Relaxed structures: P-4m2 CdZnTe2(112) [zincblende (110)] on P42/mnm MgF2(100)

1 cell of CdZnTe2(112) on 4 of MgF2(100), with [1-10] along [001]; the film is strained by +2.6% and −3.4% in the plane and +1.0% along its normal. The learned potential PET-MAD placed the film on the substrate, for up to three pairs of terminations. DFT then relaxed up to 6 Å on each side of the interface, with the rest of the substrate held and the rest of the film rigid, and the same atoms of each slab alone.

The interface (10 Cd, 64 F, 32 Mg, 20 Te and 10 Zn atoms), relaxed in r2SCAN+rVV10:
136
Lattice="6.0533 0 0 0 9.1727 0 0 0 53.76" pbc="T T F"
F 3.026 1.638 6.583
F 6.052 1.638 6.583
F 3.026 6.224 6.583
F 6.052 6.224 6.583
Mg 1.513 2.237 7.565
Mg 4.539 2.237 7.565
Mg 1.513 6.823 7.565
Mg 4.539 6.823 7.565
F 0 3.308 8.412
F 3.026 3.308 8.412
F 0 7.894 8.412
F 3.026 7.894 8.412
F 1.513 0.953 9.024
F 4.539 0.953 9.024
F 1.513 5.539 9.024
F 4.539 5.539 9.024
Mg 3.026 0.003 9.902
Mg 6.052 0.003 9.902
Mg 3.026 4.589 9.902
Mg 6.052 4.589 9.902
F 1.513 3.659 10.791
F 4.54 3.659 10.791
F 1.513 8.246 10.791
F 4.54 8.246 10.791
F 0 1.375 11.312
F 3.027 1.375 11.312
F 0 5.961 11.312
F 3.027 5.961 11.312
Mg 1.513 2.293 12.212
Mg 4.54 2.293 12.212
Mg 1.513 6.88 12.212
Mg 4.54 6.88 12.212
F 0 3.198 13.117
F 3.027 3.198 13.117
F 0 7.784 13.117
F 3.027 7.784 13.117
F 1.513 0.905 13.601
F 4.54 0.905 13.601
F 1.513 5.491 13.601
F 4.54 5.491 13.601
Mg 0 0 14.505
Mg 3.027 0 14.505
Mg 0 4.586 14.505
Mg 3.027 4.586 14.505
F 1.513 3.682 15.41
F 4.54 3.682 15.41
F 1.513 8.268 15.41
F 4.54 8.268 15.41
F 0 1.388 15.894
F 3.027 1.388 15.894
F 0 5.975 15.894
F 3.027 5.975 15.894
Mg 1.513 2.293 16.799
Mg 4.54 2.293 16.799
Mg 1.513 6.88 16.799
Mg 4.54 6.88 16.799
F 0 3.198 17.703
F 3.027 3.198 17.703
F 0 7.784 17.703
F 3.027 7.784 17.703
F 1.513 0.905 18.187
F 4.54 0.905 18.187
F 1.513 5.491 18.187
F 4.54 5.491 18.187
Mg 0 0 19.092
Mg 3.027 0 19.092
Mg 0 4.586 19.092
Mg 3.027 4.586 19.092
F 1.518 3.664 19.988
F 4.536 3.655 19.976
F 1.517 8.245 19.977
F 4.537 8.243 19.977
F 0.005 1.357 20.528
F 3.023 1.364 20.527
F 0.002 5.938 20.529
F 3.026 5.948 20.524
Mg 1.522 2.317 21.425
Mg 4.535 2.289 21.404
Mg 1.523 6.899 21.411
Mg 4.532 6.88 21.407
F 6.029 3.264 22.233
F 6.043 7.843 22.221
F 3.057 3.27 22.288
F 3.041 7.86 22.274
F 1.509 1.012 22.882
F 4.549 1.014 22.926
F 1.516 5.616 22.895
F 4.537 5.592 22.915
Mg 0.021 4.55 23.67
Mg 0.018 9.114 23.665
Mg 3.011 4.56 23.785
Mg 3.013 9.146 23.78
F 1.47 3.699 24.516
F 1.472 8.331 24.576
F 4.599 8.346 24.634
F 4.616 3.911 24.758
Te 2.911 1.512 26.449
Te 2.683 5.919 26.585
Zn 4.106 3.768 26.94
Cd 4.103 8.245 27.023
Cd 1.403 1.341 28.792
Te 5.962 3.733 28.774
Zn 1.406 5.911 28.875
Te 5.997 8.121 29.013
Te 2.949 5.994 31.028
Cd 4.424 3.594 31.125
Zn 4.422 8.213 31.142
Te 2.91 1.226 31.183
Te 5.966 8.27 33.282
Zn 1.413 1.293 33.374
Cd 1.402 5.876 33.372
Te 5.964 3.486 33.464
Te 2.94 1.349 35.539
Zn 4.439 3.545 35.631
Cd 4.428 8.128 35.629
Te 2.937 5.738 35.721
Te 5.966 3.601 37.796
Cd 1.402 1.206 37.886
Zn 1.413 5.796 37.888
Te 5.964 7.989 37.978
Cd 4.428 3.458 40.143
Te 2.94 5.852 40.053
Zn 4.439 8.048 40.145
Te 2.937 1.068 40.235
Te 5.966 8.104 42.31
Zn 1.413 1.127 42.402
Cd 1.402 5.71 42.4
Te 5.961 3.319 42.512
Te 2.979 1.172 44.532
Zn 4.469 3.373 44.723
Te 2.967 5.577 44.712
Cd 4.506 7.962 44.749
Cd 0.942 1.068 46.404
Zn 0.965 5.611 46.355
Te 5.717 3.465 47.032
Te 5.902 7.806 47.189

The strained slab of P-4m2 CdZnTe2(112) [zincblende (110)] alone (10 Cd, 20 Te and 10 Zn atoms), relaxed in r2SCAN+rVV10:
40
Lattice="6.0533 0 0 0 9.1727 0 0 0 34.56" pbc="T T F"
Te 2.862 1.508 6.85
Te 2.658 5.844 7.018
Cd 3.937 8.241 7.647
Zn 3.965 3.701 7.702
Cd 1.431 1.351 9.261
Zn 1.416 5.937 9.326
Te 5.961 3.736 9.356
Te 5.978 8.136 9.519
Te 2.925 5.991 11.531
Te 2.901 1.202 11.698
Cd 4.395 3.586 11.683
Zn 4.425 8.192 11.671
Te 5.969 8.244 13.803
Zn 1.416 1.267 13.895
Cd 1.405 5.85 13.893
Te 5.967 3.46 13.985
Te 2.943 1.323 16.06
Cd 4.431 8.101 16.15
Zn 4.442 3.519 16.152
Te 2.94 5.711 16.242
Te 5.969 3.574 18.317
Cd 1.405 1.18 18.407
Zn 1.416 5.77 18.41
Te 5.967 7.963 18.5
Te 2.943 5.826 20.574
Cd 4.431 3.432 20.664
Zn 4.442 8.021 20.666
Te 2.94 1.042 20.756
Te 5.969 8.077 22.831
Zn 1.416 1.1 22.924
Cd 1.405 5.683 22.921
Te 5.964 3.293 23.033
Te 2.982 1.146 25.053
Zn 4.472 3.346 25.244
Te 2.97 5.551 25.233
Cd 4.509 7.936 25.27
Cd 0.945 1.042 26.925
Zn 0.968 5.585 26.876
Te 5.72 3.438 27.554
Te 5.905 7.779 27.71
